Relaxed crystal structures

Ba(CN)2 (R-3m), relaxed in r2SCAN:
{"group": "R-3m", "cell": {"a": 4.956, "c": 14.818}, "sites": [["Ba", "3a", 0, 0, 0], ["C", "6c", 0, 0, 0.2021], ["N", "6c", 0, 0, 0.2812]]}

KCN (R-3m), relaxed in r2SCAN:
{"group": "R-3m", "cell": {"a": 5.314, "c": 14.159}, "sites": [["K", "3a", 0, 0, 0], ["K", "3b", 0, 0, 0.5], ["C", "6c", 0, 0, 0.2141], ["N", "6c", 0, 0, 0.2966]]}

KCN (P21/m), relaxed in r2SCAN:
{"group": "P2_1/m", "cell": {"a": 5.597, "b": 5.356, "c": 3.889, "beta": 94.73}, "sites": [["K", "2e", 0.2412, 0.25, -0.0368], ["C", "2e", 0.6767, 0.25, 0.5514], ["N", "2e", 0.8426, 0.25, 0.3871]]}

KCu(CN)2 (C2/m), relaxed in r2SCAN:
{"group": "C2/m", "cell": {"a": 7.088, "b": 4.385, "c": 8.053, "beta": 97.36}, "sites": [["K", "2a", 0, 0, 0], ["Cu", "2d", 0.5, 0, 0.5], ["C", "4i", 0.6187, 0, 0.3099], ["N", "4i", 0.6878, 0, 0.1862]]}

KCu(CN)2 (R-3m), relaxed in r2SCAN:
{"group": "R-3m", "cell": {"a": 5.767, "c": 11.572}, "sites": [["K", "3a", 0, 0, 0], ["Cu", "3b", 0, 0, 0.5], ["C", "6c", 0, 0, 0.341], ["N", "6c", 0, 0, 0.2403]]}

KCN (Amm2), relaxed in r2SCAN:
{"group": "Amm2", "cell": {"a": 3.628, "b": 5.481, "c": 5.895}, "sites": [["K", "2a", 0, 0, 0], ["C", "2b", 0.5, 0, 0.4208], ["N", "2b", 0.5, 0, 0.6192]]}

KCN (C2/m), relaxed in r2SCAN:
{"group": "C2/m", "cell": {"a": 5.626, "b": 5.323, "c": 7.742, "beta": 94.57}, "sites": [["K", "2a", 0, 0, 0], ["K", "2c", 0, 0, 0.5], ["C", "4i", 0.4325, 0, 0.7866], ["N", "4i", 0.5982, 0, 0.7044]]}

KAu(CN)2 (R-3m), relaxed in r2SCAN:
{"group": "R-3m", "cell": {"a": 5.934, "c": 11.85}, "sites": [["K", "3a", 0, 0, 0], ["Au", "3b", 0, 0, 0.5], ["C", "6c", 0, 0, 0.3336], ["N", "6c", 0, 0, 0.2355]]}

KCN (R-3m), relaxed in HSE06:
{"group": "R-3m", "cell": {"a": 5.429, "c": 14.099}, "sites": [["K", "3a", 0, 0, 0], ["K", "3b", 0, 0, 0.5], ["C", "6c", 0, 0, 0.2135], ["N", "6c", 0, 0, 0.2962]]}
